Relaxed structures from a DFT study of Cl on O's site in amorphous InGaZnO4

They can include metastable forms and reference structures, such as a clean host or a free molecule. Learned potentials proposed many of the starting structures, and made any amorphous part.

A periodic cell (ClGa24In24O95Zn24, charge +1), relaxed in r2SCAN:
168
Lattice="12.9318 0 0 0 12.9318 0 0 0 12.9318" pbc="T T T"
O 10.542 7.844 0.024
O 11.108 1.657 0.106
In 7.755 3.542 0.134
O 4.649 8.593 0.122
Zn 2.793 8.955 0.201
O 0.13 6.272 0.345
O 1.845 11.862 0.348
Zn 11.099 6.065 0.371
In 6.384 7.154 0.355
O 7.891 1.421 0.504
O 2.506 1.621 0.55
Ga 3.318 5.477 0.674
O 7.801 5.592 0.682
O 4.937 0.899 0.816
Ga 0.441 10.8 0.753
Ga 1.369 3.015 0.853
O 1.159 9.139 1.058
In 5.599 10.201 1.11
O 4.952 5.841 1.322
In 11.005 3.273 1.531
Ga 8.648 11.604 1.469
Ga 0.549 7.503 1.623
Zn 2.904 12.864 1.613
O 2.3 4.322 1.761
Zn 10.396 8.624 1.755
O 6.822 11.822 1.846
O 6.784 8.642 1.895
O 0.014 2.668 1.996
O 8.931 3.388 1.988
O 10.85 5.361 2.225
O 9.472 10.193 2.344
O 4.106 11.287 2.31
O 2.006 6.713 2.435
In 8.733 5.487 2.54
O 9.476 12.855 2.569
In 8.332 1.564 2.765
O 12.214 8.133 2.833
Cl 12.726 11.415 2.84
In 5.34 0.123 2.925
Zn 5.36 5.406 3.081
O 9.393 7.472 3.109
O 6.365 1.896 3.211
O 3.132 0.787 3.322
Ga 1.537 5.013 3.344
In 7.954 8.964 3.551
O 7.141 5.067 3.847
O 2.46 9.117 3.803
Ga 12.929 2.411 3.854
Zn 3.322 2.619 3.928
O 11.13 2.778 3.856
Ga 2.98 7.399 3.875
Zn 0.489 9.412 3.87
Zn 9.908 11.513 3.9
In 11.166 6.562 3.988
O 4.746 7.016 4.045
Ga 3.714 10.504 3.957
O 1.549 3.345 4.202
O 4.554 3.997 4.223
O 12.892 5.444 4.312
O 5.346 9.765 4.37
O 0.313 0.816 4.677
In 6.424 3.195 4.849
Ga 2.058 0.268 4.891
O 2.407 5.895 4.881
O 8.357 10.513 4.876
O 8.503 2.265 4.995
O 9.502 5.195 4.971
O 5.467 12.515 4.957
O 2.663 11.492 5.083
Ga 10.012 3.351 5.16
O 7.296 7.644 5.27
Ga 5.473 8.226 5.385
Ga 7.665 5.801 5.586
Zn 6.556 11.04 5.601
O 10.647 12.017 5.555
Zn 4.258 5.555 5.721
O 0.292 9.531 5.739
O 3.106 1.528 5.807
Ga 0.892 5.388 5.959
O 11.339 7.124 6.003
Zn 12.166 0.008 6.204
O 6.171 4.873 6.322
In 4.819 0.589 6.634
O 4.36 7.419 6.606
Zn 1.601 10.735 6.574
Ga 9.405 11.141 6.633
Zn 8.079 1.256 6.66
O 6.269 2.145 6.702
Ga 12.707 8.129 6.739
O 0.55 3.775 6.772
O 7.804 12.209 6.844
O 10.477 3.53 6.912
O 6.085 9.508 6.93
O 1.037 12.598 6.949
In 10.371 5.654 7.145
O 3.376 4.552 7.195
O 9.602 9.367 7.195
In 2.296 2.736 7.274
O 8.396 6.204 7.338
O 0.912 6.677 7.263
In 7.856 8.372 7.328
In 5.278 3.752 7.983
O 2.528 10.009 8.046
O 11.763 1.033 8.074
In 4.28 8.923 8.052
O 4.092 1.95 8.31
In 12.106 3.215 8.296
O 10.187 11.608 8.307
O 5.152 12.408 8.347
O 12.413 8.635 8.471
Zn 2.782 5.861 8.562
O 8.542 1.183 8.654
O 11.532 5.276 8.784
Zn 10.798 9.756 8.766
In 0.7 0.115 8.938
In 7.158 12.329 8.877
Ga 10.243 0.387 8.954
O 1.23 2.31 9.047
Zn 12.796 6.646 9.136
O 7.26 7.755 9.197
Zn 7.707 5.867 9.329
O 3.044 7.577 9.265
O 6.66 4.161 9.537
In 1.287 9.406 9.625
Ga 4.434 0.703 9.695
O 3.979 4.483 9.701
O 0.116 11.183 9.72
O 7.722 10.7 9.927
Zn 7.495 2.36 9.992
O 5.099 9.372 9.994
O 1.271 5.398 10.15
O 3.037 12.388 10.145
O 11.249 2.938 10.203
O 6.29 0.769 10.448
Ga 6.895 9.126 10.384
O 9.243 5.853 10.534
In 2.257 3.527 10.579
O 10.184 9.301 10.58
O 0.2 7.862 10.844
O 10.261 12.827 10.753
Ga 10.083 4.256 10.909
Zn 4.048 10.85 10.91
Ga 5.262 4.574 11.028
In 4.08 7.752 11.042
O 0.163 0.654 11.063
O 3.598 1.797 11.079
Zn 9.276 10.943 11.082
Zn 11.965 11.916 11.166
O 8.751 2.973 11.304
O 2.638 9.532 11.268
O 5.575 6.326 11.417
Zn 9.206 7.626 11.409
Ga 12.152 2.215 11.642
Ga 1.038 6.438 11.669
Zn 11.717 8.883 11.725
In 2.099 0.356 11.784
O 7.526 8.452 11.968
O 0.718 3.238 12.075
O 5.888 3.247 12.175
O 5.374 11.293 12.244
Zn 9.483 0.932 12.308
O 3.482 4.084 12.36
O 2.67 6.813 12.464
In 6.524 0.04 12.575
O 10.837 4.365 12.58
O 11.964 10.636 12.593
O 8.572 11.897 12.609
Ga 4.282 2.358 12.78

A periodic cell (ClGa24In24O95Zn24, charge +1), relaxed in HSE06:
168
Lattice="12.9318 0 0 0 12.9318 0 0 0 12.9318" pbc="T T T"
O 10.547 7.84 0.022
O 11.099 1.673 0.093
In 7.736 3.532 0.141
O 4.66 8.592 0.121
Zn 2.795 8.938 0.181
O 0.14 6.325 0.325
O 1.861 11.881 0.337
Zn 11.128 6.067 0.389
In 6.376 7.147 0.356
O 7.867 1.42 0.512
O 2.493 1.63 0.524
Ga 3.32 5.471 0.665
O 7.773 5.57 0.7
O 4.915 0.892 0.813
Ga 1.364 3.021 0.844
Ga 0.472 10.811 0.754
O 1.187 9.156 1.082
In 5.6 10.188 1.132
O 4.939 5.849 1.328
In 10.998 3.274 1.526
Ga 8.633 11.605 1.48
Ga 0.56 7.524 1.628
Zn 2.966 12.884 1.574
O 2.267 4.347 1.746
Zn 10.393 8.624 1.754
O 6.778 8.633 1.904
O 6.812 11.818 1.86
O 0 2.665 1.975
O 8.93 3.379 1.98
O 10.842 5.356 2.234
O 9.453 10.188 2.338
O 4.117 11.277 2.328
In 8.733 5.478 2.534
O 1.984 6.719 2.463
O 9.447 12.855 2.581
In 8.328 1.57 2.762
O 12.21 8.135 2.826
Cl 12.716 11.421 2.818
In 5.348 0.099 2.956
Zn 5.362 5.411 3.084
O 9.388 7.461 3.1
O 6.374 1.861 3.236
O 3.158 0.791 3.314
Ga 1.52 5.016 3.349
In 7.958 8.945 3.547
Ga 12.922 2.391 3.825
O 11.131 2.771 3.848
O 7.15 5.058 3.838
O 2.451 9.104 3.834
Zn 3.313 2.627 3.941
Ga 2.969 7.388 3.896
Zn 0.481 9.428 3.874
Zn 9.868 11.505 3.907
In 11.165 6.567 3.98
Ga 3.697 10.494 3.967
O 4.732 7.005 4.056
O 1.531 3.337 4.172
O 4.57 3.985 4.22
O 12.886 5.456 4.325
O 5.319 9.755 4.391
O 0.326 0.804 4.651
In 6.432 3.195 4.842
Ga 2.073 0.272 4.851
O 2.404 5.875 4.887
O 8.337 10.49 4.867
O 8.507 2.274 4.996
O 9.502 5.196 4.957
O 5.456 12.502 4.979
Ga 10.015 3.357 5.148
O 2.645 11.497 5.076
O 7.29 7.633 5.264
Ga 5.469 8.215 5.387
Ga 7.672 5.794 5.576
Zn 6.546 11.02 5.613
O 10.624 12.013 5.552
Zn 4.266 5.546 5.723
O 0.265 9.564 5.737
O 3.087 1.518 5.818
Ga 0.887 5.405 5.967
O 11.31 7.159 5.98
Zn 12.166 12.915 6.163
O 6.194 4.853 6.316
In 4.811 0.595 6.632
O 4.369 7.408 6.608
Zn 1.595 10.747 6.587
Ga 9.402 11.142 6.646
Zn 8.063 1.244 6.652
O 6.26 2.138 6.681
Ga 12.677 8.162 6.727
O 0.584 3.798 6.797
O 10.502 3.559 6.886
O 6.08 9.482 6.939
O 7.807 12.196 6.853
O 0.993 12.593 6.968
In 10.381 5.672 7.117
O 3.414 4.532 7.205
O 0.884 6.721 7.228
O 9.569 9.375 7.205
In 2.309 2.739 7.287
O 8.41 6.202 7.321
In 7.846 8.356 7.315
In 5.296 3.73 7.973
O 2.525 9.97 8.037
O 11.724 1.072 8.085
In 4.276 8.897 8.055
O 4.102 1.945 8.307
In 12.099 3.25 8.287
O 10.205 11.61 8.304
O 5.167 12.429 8.334
O 12.413 8.674 8.462
Zn 2.851 5.82 8.608
O 8.524 1.166 8.661
O 11.558 5.309 8.73
Zn 10.768 9.739 8.769
In 0.613 0.166 8.92
In 7.149 12.323 8.878
Ga 10.224 0.381 8.957
O 1.228 2.316 9.04
Zn 12.836 6.663 9.101
O 7.297 7.754 9.192
Zn 7.729 5.86 9.317
O 3.103 7.543 9.267
O 6.654 4.153 9.527
In 1.284 9.45 9.627
Ga 4.445 0.701 9.7
O 3.98 4.444 9.709
O 0.163 11.233 9.746
O 7.71 10.71 9.938
Zn 7.49 2.351 10.008
O 5.117 9.351 9.987
O 11.259 2.987 10.205
O 1.292 5.405 10.153
O 3.122 12.369 10.206
Ga 6.91 9.116 10.377
O 6.284 0.758 10.465
O 9.255 5.845 10.531
In 2.246 3.525 10.59
O 10.18 9.311 10.593
O 0.218 7.884 10.819
O 10.264 12.823 10.754
Ga 10.069 4.254 10.939
Zn 4.091 10.824 10.94
Ga 5.263 4.564 11.023
In 4.101 7.751 11.045
O 0.167 0.685 11.062
O 3.577 1.808 11.065
Zn 9.264 10.955 11.087
Zn 11.978 11.936 11.181
O 8.737 2.979 11.32
O 2.654 9.512 11.25
O 5.564 6.309 11.427
Zn 9.211 7.623 11.413
Ga 12.148 2.239 11.638
Ga 1.054 6.468 11.653
Zn 11.719 8.884 11.724
In 2.097 0.35 11.76
O 7.518 8.425 11.96
O 0.71 3.257 12.073
O 5.877 3.243 12.179
Zn 9.48 0.915 12.331
O 5.412 11.27 12.279
O 3.478 4.079 12.363
O 2.679 6.815 12.464
In 6.512 0.035 12.593
O 10.834 4.372 12.597
O 12.008 10.635 12.585
O 8.576 11.911 12.626
Ga 4.266 2.35 12.763

A periodic cell (ClGa24In24O95Zn24, charge -1), relaxed in r2SCAN:
168
Lattice="12.9318 0 0 0 12.9318 0 0 0 12.9318" pbc="T T T"
In 7.859 3.617 0.02
O 11.142 1.677 0.111
O 10.565 7.88 0.089
In 6.375 7.195 0.302
O 7.927 1.475 0.359
Zn 11.21 6.117 0.4
O 0.244 6.292 0.421
O 7.821 5.643 0.648
O 5.071 0.985 0.725
O 2.392 1.399 0.667
Ga 3.344 5.411 0.685
Ga 1.51 3.005 0.841
Ga 0.827 11.011 0.777
O 1.172 9.133 0.949
In 5.476 10.227 1.01
O 4.984 5.83 1.272
In 11.061 3.31 1.504
Ga 8.563 11.549 1.457
Ga 0.693 7.551 1.7
O 6.739 11.842 1.714
Zn 10.483 8.652 1.847
O 8.951 3.392 1.924
O 2.292 4.378 1.853
O 6.651 8.638 1.861
Zn 2.05 12.757 1.906
O 0.08 2.716 1.978
O 10.857 5.367 2.231
O 4.032 11.297 2.246
O 9.326 10.113 2.278
In 8.739 5.493 2.499
O 9.371 12.821 2.546
In 8.25 1.554 2.605
In 5.121 0.165 2.743
O 1.99 6.779 2.735
O 12.219 8.077 2.842
O 6.31 1.865 3.128
Zn 5.343 5.46 3.051
O 9.374 7.459 3.15
Cl 12.17 11.198 3.196
O 2.977 0.725 3.35
Ga 1.534 5.075 3.435
In 7.885 8.957 3.481
O 2.415 9.189 3.633
Ga 0.018 2.411 3.824
O 11.146 2.778 3.809
O 7.127 5.047 3.794
Zn 3.239 2.553 3.912
Zn 0.469 9.429 3.861
Ga 3.708 10.501 3.892
Zn 9.928 11.551 3.914
In 11.159 6.551 4.008
O 4.534 3.908 4.12
O 4.679 6.864 4.238
O 5.44 9.821 4.21
O 1.532 3.373 4.268
O 12.833 5.392 4.401
Ga 2.896 7.555 4.355
O 0.29 0.829 4.701
In 6.429 3.147 4.762
O 8.377 10.499 4.841
O 5.454 12.589 4.824
O 8.49 2.252 4.922
Ga 1.998 0.198 5.042
O 9.471 5.161 4.979
Ga 10.007 3.316 5.106
O 2.333 5.869 5.084
O 7.23 7.633 5.23
O 2.76 11.461 5.159
Ga 5.398 8.324 5.305
Zn 6.571 11.121 5.386
Ga 7.619 5.797 5.533
Zn 4.199 5.29 5.56
O 10.471 12.243 5.646
O 3.098 1.506 5.825
O 0.39 9.338 5.763
Ga 0.797 5.336 6.045
O 3.649 8.336 5.996
O 11.327 7.032 6.069
Zn 12.136 0.02 6.22
O 6.114 4.873 6.255
Zn 1.657 10.61 6.546
In 4.857 0.568 6.568
Zn 8.114 1.227 6.583
O 6.293 2.145 6.646
Ga 9.333 11.16 6.626
Ga 12.68 8.047 6.811
O 7.703 12.194 6.788
O 10.503 3.465 6.869
O 0.544 3.727 6.863
O 6.011 9.378 6.869
O 1.044 12.527 6.901
O 3.415 4.51 7.202
In 10.305 5.562 7.154
O 9.573 9.38 7.16
In 2.323 2.712 7.306
O 8.349 6.195 7.306
In 7.831 8.361 7.268
O 0.842 6.576 7.431
In 5.297 3.743 7.942
In 4.187 9.012 7.97
O 11.823 0.965 8.1
O 2.344 9.912 8.158
O 4.142 1.938 8.276
In 12.1 3.114 8.321
O 10.032 11.588 8.349
O 5.154 12.383 8.293
Zn 2.629 5.824 8.541
O 12.263 8.568 8.506
O 8.597 1.176 8.58
Zn 10.686 9.755 8.796
In 7.166 12.344 8.842
O 11.385 5.168 8.885
O 3.901 7.149 8.857
In 0.882 0.046 8.968
Ga 10.287 0.354 8.956
O 1.28 2.274 9.075
O 7.366 7.862 9.204
Zn 12.623 6.576 9.263
O 6.738 4.203 9.417
Zn 7.756 5.975 9.371
Ga 4.429 0.672 9.635
O 12.866 11.217 9.641
In 0.993 9.444 9.66
O 4.012 4.348 9.78
Zn 7.596 2.358 9.907
O 5.072 9.448 9.926
O 7.73 10.761 9.949
O 2.918 12.433 9.935
O 1.325 5.424 10.13
O 11.324 2.891 10.242
O 6.328 0.811 10.361
Ga 6.85 9.21 10.379
In 2.282 3.476 10.627
O 9.29 5.965 10.557
O 10.266 9.363 10.67
Ga 10.21 4.356 10.824
O 10.319 12.848 10.763
Ga 5.464 4.591 10.856
In 4.167 7.624 10.859
O 0.059 7.767 10.887
O 2.601 9.068 10.904
Zn 3.845 10.769 10.898
O 0.296 0.616 11.119
O 3.656 1.697 11.106
Zn 9.306 10.981 11.068
O 8.789 3.145 11.154
O 5.735 6.312 11.339
Zn 12.027 11.954 11.259
Zn 9.241 7.722 11.46
Ga 12.245 2.148 11.658
Ga 1.083 6.457 11.704
In 2.253 0.221 11.871
Zn 11.777 8.996 11.93
O 7.522 8.528 11.951
O 0.735 3.255 12.095
O 5.934 3.352 12.124
O 5.352 11.312 12.098
Zn 9.558 0.863 12.357
O 2.784 6.654 12.361
In 6.557 0.009 12.489
O 2.36 11.195 12.475
O 3.313 3.854 12.562
O 10.852 4.445 12.556
O 8.608 11.916 12.601
Ga 4.416 2.363 12.713
O 12.223 10.725 12.677
O 4.623 8.608 12.87
Zn 2.762 9.105 12.878

A periodic cell (ClGa24In24O95Zn24, charge -1), relaxed in HSE06:
168
Lattice="12.9318 0 0 0 12.9318 0 0 0 12.9318" pbc="T T T"
In 7.822 3.599 0.039
O 11.129 1.681 0.096
O 10.575 7.857 0.067
In 6.365 7.19 0.314
O 7.905 1.465 0.362
Zn 11.241 6.106 0.424
O 0.256 6.345 0.395
O 5.067 0.998 0.731
O 2.382 1.418 0.659
Ga 3.332 5.417 0.679
O 7.792 5.616 0.663
Ga 1.501 3.021 0.842
Ga 0.796 11.031 0.786
O 1.192 9.168 0.995
In 5.478 10.223 1.027
O 4.963 5.838 1.279
In 11.051 3.288 1.509
Ga 8.553 11.54 1.454
Ga 0.709 7.574 1.698
O 6.734 11.843 1.704
O 2.242 4.418 1.84
Zn 10.481 8.648 1.818
O 8.945 3.371 1.919
O 6.645 8.635 1.868
Zn 1.964 12.829 1.921
O 0.067 2.683 1.964
O 10.858 5.346 2.243
O 9.306 10.093 2.246
O 4.063 11.272 2.274
In 8.746 5.475 2.487
O 9.349 12.814 2.542
In 8.232 1.539 2.585
In 5.09 0.163 2.736
O 1.963 6.793 2.769
O 12.216 8.077 2.825
O 6.312 1.836 3.135
Zn 5.345 5.458 3.052
O 9.372 7.439 3.119
Cl 12.134 11.192 3.166
O 2.967 0.732 3.36
Ga 1.512 5.086 3.451
In 7.904 8.932 3.469
O 2.416 9.183 3.685
Ga 0.009 2.39 3.807
O 11.144 2.768 3.796
O 7.137 5.033 3.775
Zn 3.22 2.56 3.945
Zn 0.463 9.441 3.86
Ga 3.705 10.498 3.913
Zn 9.921 11.558 3.916
In 11.165 6.563 3.987
O 4.549 3.891 4.121
O 1.505 3.371 4.244
O 4.688 6.856 4.245
O 5.428 9.821 4.261
O 12.829 5.417 4.438
Ga 2.904 7.541 4.377
O 0.29 0.82 4.697
In 6.443 3.14 4.739
O 8.379 10.491 4.809
O 5.443 12.604 4.816
O 8.49 2.251 4.922
O 9.469 5.152 4.958
Ga 1.993 0.201 5.06
Ga 10.004 3.312 5.085
O 2.348 5.839 5.085
O 7.245 7.621 5.216
O 2.76 11.472 5.17
Ga 5.404 8.31 5.324
Zn 6.593 11.15 5.318
Ga 7.637 5.788 5.51
Zn 4.22 5.282 5.556
O 10.463 12.245 5.652
O 0.338 9.401 5.757
O 3.089 1.505 5.851
O 11.243 7.112 6.018
O 3.659 8.278 6.021
Ga 0.817 5.359 6.068
Zn 12.13 0.028 6.231
O 6.153 4.845 6.236
In 4.853 0.562 6.561
Zn 8.109 1.213 6.576
O 6.289 2.128 6.617
Zn 1.647 10.617 6.552
Ga 9.331 11.163 6.63
O 10.531 3.48 6.829
Ga 12.614 8.093 6.774
O 7.7 12.181 6.785
O 0.603 3.755 6.907
O 6.003 9.286 6.91
O 1.037 12.543 6.916
In 10.331 5.577 7.096
O 3.485 4.492 7.215
O 9.535 9.393 7.162
In 2.356 2.723 7.337
O 8.37 6.179 7.287
In 7.835 8.329 7.261
O 0.78 6.651 7.368
In 5.355 3.704 7.906
In 4.181 8.971 7.981
O 11.811 0.996 8.114
O 2.371 9.915 8.149
O 4.173 1.945 8.282
In 12.093 3.147 8.304
O 10.042 11.59 8.345
O 5.163 12.404 8.283
O 12.264 8.627 8.481
O 8.584 1.157 8.587
Zn 2.798 5.699 8.684
O 11.435 5.199 8.783
Zn 10.661 9.741 8.791
In 7.158 12.332 8.836
O 3.897 7.163 8.929
In 0.888 0.069 8.971
Ga 10.284 0.349 8.957
O 1.305 2.262 9.082
Zn 12.696 6.575 9.189
O 7.428 7.846 9.209
Zn 7.805 5.951 9.338
O 6.723 4.194 9.414
Ga 4.438 0.681 9.64
In 1.01 9.456 9.629
O 12.923 11.243 9.653
O 3.989 4.325 9.804
Zn 7.587 2.336 9.93
O 5.094 9.437 9.928
O 7.716 10.763 9.949
O 2.941 12.447 9.948
O 1.343 5.407 10.132
O 11.336 2.945 10.242
O 6.32 0.793 10.372
Ga 6.87 9.186 10.364
O 9.317 5.928 10.548
In 2.265 3.45 10.659
O 10.247 9.361 10.666
Ga 5.456 4.604 10.849
O 0.091 7.779 10.835
O 10.327 12.843 10.761
Ga 10.183 4.325 10.886
In 4.171 7.67 10.912
O 2.608 9.117 10.903
Zn 3.869 10.786 10.876
O 0.303 0.636 11.123
O 3.648 1.7 11.113
Zn 9.295 10.989 11.06
O 8.766 3.125 11.188
Zn 12.049 11.959 11.253
O 5.704 6.313 11.362
Zn 9.239 7.704 11.452
Ga 12.236 2.156 11.653
Ga 1.096 6.48 11.679
In 2.251 0.227 11.875
O 7.512 8.495 11.945
Zn 11.773 8.979 11.895
O 0.72 3.262 12.102
O 5.915 3.362 12.118
O 5.34 11.313 12.124
O 2.787 6.65 12.347
Zn 9.551 0.843 12.37
O 2.341 11.229 12.503
In 6.54 12.929 12.508
O 3.296 3.845 12.586
O 10.848 4.434 12.594
O 8.599 11.921 12.602
Ga 4.408 2.365 12.713
O 12.223 10.708 12.657
O 4.608 8.62 12.897
Zn 2.756 9.202 12.875
